Tetragonal Ti5CuNi2 from first principles

Ti5CuNi2 was modelled from Ti5Rh3 (Im-3m; itself a constructed crystal) by replacing Rh by Ni, then replacing 33.3% of the Ni by Cu in an ordered pattern.

Method
We optimised the atoms and lattice with plane-wave r2SCAN in our DFT code, keeping the symmetry. For comparison we relaxed it with the hybrid HSE06 (our DFT code) and PBEsol (our DFT code).

Computing times, on virtual CPUs of a shared AMD EPYC server
Method | k-points | One run
r2SCAN (our DFT code) | 9×9×9 | 61 s on 1 CPU
r2SCAN (VASP) | 9×9×9 | not given
PBEsol (our DFT code) | 9×9×9 | 38 s on 1 CPU
mBEEF (VASP) | 9×9×9 | not given
r2SCAN+rVV10 (our DFT code) | 9×9×9 | 36 s on 1 CPU
HSE06 (our DFT code) | 7×7×7 | 48 s on 6 CPUs
One run is the wall time to compute the 8-atom cell from scratch, at fixed geometry with those k-points, plus any analysis of its bands, orbitals and charges, which differs between methods.

The properties listed below are for a state with no moment on Ni. HSE06 tends to make a metal's bands too wide and its moments too large, so a GGA is often nearer to measurement. The density of states is a broadened average over interpolated bands, and can be 20% or more from the value at the Fermi level itself. A review of the runs doubts the density of states, as the average over energy may be far from the value at the Fermi level itself, and can even change the other way.

Structure
The crystal is tetragonal (I4/mmm). Its primitive cell in fractional coordinates:
a, b, c = 5.293, 5.293, 5.293 Å; α, β, γ = 108.81°, 109.8°, 109.8°
Ti 0 0 0
Ti 0.5 0.5 0.5
Ti 0.5 0 0
Ti 0 0 0.5
Ti 0 0.5 0
Cu 0 0.5 0.5
Ni 0.5 0 0.5
Ni 0.5 0.5 0

Properties
Formation energy (eV/atom): r2SCAN gives −0.114, HSE06 gives −0.022, PBEsol gives −0.153
Volume per atom (Å³): r2SCAN gives 14.27, HSE06 gives 14.38, PBEsol gives 13.94
Bulk modulus (GPa): r2SCAN gives 144, HSE06 gives 141, PBEsol gives 148
Density of states within 0.4 eV of E_F (states/eV per atom): r2SCAN gives 1.46, HSE06 gives 0.99, PBEsol gives 1.49
Shear modulus (GPa): r2SCAN gives 22, HSE06 gives 25, PBEsol gives 27
Debye temperature from elasticity (K): r2SCAN gives 266, HSE06 gives 283, PBEsol gives 293

It has no band gap in r2SCAN, and the states at the Fermi level are mainly Ti d. It has none in HSE06 either.

Stability
At 0 K, PBEsol finds it unstable, with imaginary vibration at the zone centre (down to 54i cm⁻¹).